Relaxed structures: β-In0.25Ga1.75O3/β-Al1.25In0.5Ga0.25O3 on β-Al0.25In0.5Ga1.25O3(−201)

Each layer is strained to the substrate's lattice, and an alloy is one ordered cell. In a superlattice, the layers' middles were held while the interfaces relaxed.

Bulk beta-Al1.25In0.5Ga0.25O3, strained in its (-201) plane (Al1.25In0.5Ga0.25O3), relaxed in r2SCAN:
{"group": "Pm", "cell": {"a": 5.794, "b": 3.117, "c": 12.296, "beta": 101.09}, "sites": [["Al", "1a", 0.2122, 0, 0.9192], ["Al", "1a", 0.7877, 0, 0.0808], ["Al", "1b", 0.195, 0.5, 0.4043], ["Al", "1b", 0.2907, 0.5, 0.1458], ["Al", "1b", 0.707, 0.5, 0.8557], ["Ga", "1b", 0.8088, 0.5, 0.5941], ["In", "1a", 0.342, 0, 0.6634], ["In", "1a", 0.6633, 0, 0.3336], ["O", "1a", 0.0928, 0, 0.1454], ["O", "1a", 0.25, 0, 0.4783], ["O", "1a", 0.4555, 0, 0.8458], ["O", "1a", 0.5449, 0, 0.1548], ["O", "1a", 0.7364, 0, 0.5146], ["O", "1a", 0.9062, 0, 0.8556], ["O", "1b", 0.1081, 0.5, 0.6674], ["O", "1b", 0.251, 0.5, 0.9925], ["O", "1b", 0.3899, 0.5, 0.3079], ["O", "1b", 0.6072, 0.5, 0.6946], ["O", "1b", 0.7486, 0.5, 0.0086], ["O", "1b", 0.9028, 0.5, 0.3374]]}

A superlattice of the two layers (15 Al, 24 Ga, 9 In and 72 O atoms), relaxed in r2SCAN:
120
Lattice="15.1875 0 0 0 3.117 0 5.921 0 27.8604" pbc="T T T"
In 5.182 0 0
Ga 2.269 1.558 0.006
Al 12.831 1.558 0.031
O 13.562 0 0.936
O 11.121 1.558 0.953
O 3.261 0 1.093
O 6.058 1.558 1.065
O 0.737 1.558 1.222
O 8.485 0 1.285
Al 15.19 0 1.727
Al 7.664 1.558 1.726
Ga 11.164 1.558 2.811
Al 3.442 0 2.894
O 10.324 0 3.317
O 2.701 1.558 3.358
O 15.52 0 3.514
O 7.443 1.558 3.521
O 12.835 1.558 3.52
O 5.038 0 3.7
In 8.572 0 4.585
In 13.624 0 4.649
Al 1.312 1.558 4.583
Al 5.742 1.558 4.585
O 2.012 0 5.5
O 14.834 1.558 5.607
O 6.697 0 5.686
O 9.445 1.558 5.652
O 4.34 1.558 5.827
O 11.815 0 5.954
Al 3.607 0 6.324
Al 11.019 1.558 6.382
Al 6.949 0 7.485
Ga 14.725 1.558 7.459
O 13.822 0 7.858
O 6.223 1.558 7.969
O 3.865 0 8.119
O 10.918 1.558 8.166
O 16.376 1.558 8.162
O 8.548 0 8.295
In 12.093 0 9.165
Al 4.819 1.558 9.168
Al 9.248 1.558 9.202
In 1.978 0 9.276
O 5.518 0 10.086
O 3.159 1.558 10.211
O 10.216 0 10.274
O 12.956 1.558 10.252
O 7.857 1.558 10.43
O 15.337 0 10.557
Al 7.107 0 10.892
Al 14.534 1.558 10.968
Al 10.502 0 12.055
Ga 3.071 1.558 12.061
O 17.357 0 12.487
O 9.793 1.558 12.552
O 7.337 0 12.69
O 4.728 1.558 12.736
O 14.443 1.558 12.752
O 12.085 0 12.877
In 15.605 0 13.768
Ga 8.3 1.558 13.755
Al 12.772 1.558 13.783
In 5.486 0 13.881
O 8.947 0 14.765
O 13.712 0 14.84
O 6.612 1.558 14.869
O 16.39 1.558 14.908
O 11.417 1.558 15.049
O 3.733 0 15.137
Ga 10.588 0 15.594
Ga 18.05 1.558 15.621
Ga 13.977 0 16.699
Ga 6.677 1.558 16.723
O 5.783 0 17.165
O 13.158 1.558 17.275
O 10.692 0 17.467
O 15.653 0 17.499
O 8.298 1.558 17.537
O 18.103 1.558 17.468
In 4.066 0 18.479
Ga 8.977 0 18.509
Ga 11.668 1.558 18.5
Ga 16.338 1.558 18.491
O 12.349 0 19.501
O 17.317 0 19.539
O 9.942 1.558 19.492
O 4.863 1.558 19.615
O 14.863 1.558 19.736
O 7.445 0 19.753
Ga 6.562 1.558 20.244
Ga 14.027 0 20.28
Ga 10.152 1.558 21.349
Ga 17.501 0 21.402
O 9.315 0 21.883
O 16.669 1.558 21.95
O 6.47 1.558 22.11
O 14.196 0 22.151
O 19.172 0 22.198
O 11.787 1.558 22.192
In 7.581 0 23.182
Ga 12.47 0 23.167
Ga 15.198 1.558 23.201
Ga 19.869 1.558 23.155
O 5.647 0 24.235
O 15.881 0 24.2
O 13.466 1.558 24.173
O 8.389 1.558 24.299
O 10.959 0 24.434
O 18.378 1.558 24.413
Ga 10.084 1.558 24.944
Ga 17.564 0 24.997
Ga 13.663 1.558 26.036
Ga 5.8 0 26.113
O 12.823 0 26.545
O 20.134 1.558 26.64
O 9.98 1.558 26.808
O 7.482 0 26.902
O 17.763 0 26.865
O 15.297 1.558 26.897
Ga 16.001 0 27.851
